Relaxed structures from a DFT study of gaseous AlBr3(PMe3); name: tribromo(trimethylphosphine)aluminium

They can include metastable forms and fragments. An ion may have rearranged or come apart. Learned potentials proposed many of the starting structures.

The neutral form of AlBr3(PMe3) (1 Al, 3 Br, 3 C, 9 H and 1 P atoms, singlet), relaxed in ωB97X-D3(BJ):
17
pbc="F F F"
Al -1.162 1.667 -1.032
Br 0.338 2.387 -2.584
Br -2.967 0.544 -1.842
Br -1.568 3.091 0.694
C -0.908 -0.85 1.362
P 0.046 -0.067 0.042
C 0.517 -1.383 -1.104
C 1.576 0.532 0.796
H -0.333 -1.652 1.85
H -1.181 -0.084 2.103
H -1.833 -1.262 0.934
H -0.393 -1.801 -1.557
H 1.135 -0.951 -1.905
H 1.077 -2.179 -0.591
H 2.204 0.982 0.013
H 1.327 1.311 1.531
H 2.125 -0.284 1.29

The cation of AlBr3(PMe3) (1 Al, 3 Br, 3 C, 9 H and 1 P atoms, charge +1, doublet), relaxed in ωB97X-D3(BJ):
17
pbc="F F F"
Al -1.319 1.841 -1.13
Br 0.483 2.172 -2.401
Br -2.837 0.338 -1.746
Br -1.496 2.891 0.822
C -0.958 -0.818 1.344
P 0.115 -0.145 0.082
C 0.514 -1.364 -1.161
C 1.578 0.597 0.79
H -0.413 -1.631 1.854
H -1.218 -0.033 2.067
H -1.872 -1.215 0.881
H -0.411 -1.745 -1.616
H 1.151 -0.912 -1.934
H 1.054 -2.19 -0.666
H 2.211 1.007 -0.008
H 1.288 1.397 1.485
H 2.127 -0.189 1.338

The anion of AlBr3(PMe3) (1 Al, 3 Br, 3 C, 9 H and 1 P atoms, charge -1, doublet), relaxed in ωB97X-D3(BJ):
17
pbc="F F F"
Al -1.267 1.863 -1.172
Br 0.816 2.077 -2.518
Br -2.883 0.047 -1.733
Br -1.332 2.89 1.101
C -0.956 -0.765 1.301
P -0.04 0.059 -0.037
C 0.469 -1.315 -1.114
C 1.511 0.571 0.762
H -0.356 -1.561 1.768
H -1.229 -0.008 2.049
H -1.879 -1.186 0.878
H -0.431 -1.746 -1.574
H 1.109 -0.91 -1.91
H 1.013 -2.088 -0.548
H 2.166 1.006 -0.006
H 1.278 1.348 1.504
H 2.011 -0.281 1.249

The neutral form of AlBr2(PMe3) (1 Al, 2 Br, 3 C, 9 H and 1 P atoms, doublet), relaxed in ωB97X-D3(BJ):
16
pbc="F F F"
Al -0.966 1.925 -1.339
Br 0.364 3.51 -0.295
Br -0.097 1.145 -3.34
C 1.59 -0.127 -0.127
P -0.207 0.062 -0.018
C -0.572 0.223 1.749
C -0.895 -1.532 -0.532
H 1.864 -0.277 -1.181
H 2.063 0.802 0.223
H 1.937 -0.978 0.477
H -0.14 1.167 2.112
H -1.661 0.26 1.898
H -0.153 -0.619 2.32
H -0.475 -2.358 0.062
H -0.664 -1.687 -1.596
H -1.988 -1.516 -0.413

The cation of AlBr2(PMe3) (1 Al, 2 Br, 3 C, 9 H and 1 P atoms, charge +1, singlet), relaxed in ωB97X-D3(BJ):
16
pbc="F F F"
Al -0.476 1.867 -1.364
Br -1.119 3.68 -0.311
Br -0.136 1.409 -3.485
C 1.742 -0.39 -0.075
P -0.016 0.008 0.021
C -0.437 0.322 1.743
C -0.932 -1.437 -0.547
H 2.02 -0.59 -1.12
H 2.342 0.45 0.304
H 1.951 -1.283 0.533
H 0.126 1.192 2.11
H -1.512 0.539 1.83
H -0.192 -0.559 2.355
H -0.662 -2.309 0.067
H -0.685 -1.641 -1.599
H -2.014 -1.258 -0.461

The anion of AlBr2(PMe3) (1 Al, 2 Br, 3 C, 9 H and 1 P atoms, charge -1, singlet), relaxed in ωB97X-D3(BJ):
16
pbc="F F F"
Al -1.319 2.025 -1.379
Br 0.496 3.362 -0.202
Br 0.075 1.016 -3.253
C 1.568 -0.112 -0.146
P -0.233 0.135 -0.073
C -0.551 0.227 1.722
C -0.88 -1.513 -0.517
H 1.846 -0.273 -1.198
H 2.051 0.815 0.195
H 1.891 -0.965 0.473
H -0.109 1.163 2.094
H -1.638 0.271 1.892
H -0.128 -0.631 2.269
H -0.446 -2.317 0.1
H -0.65 -1.691 -1.578
H -1.975 -1.512 -0.401
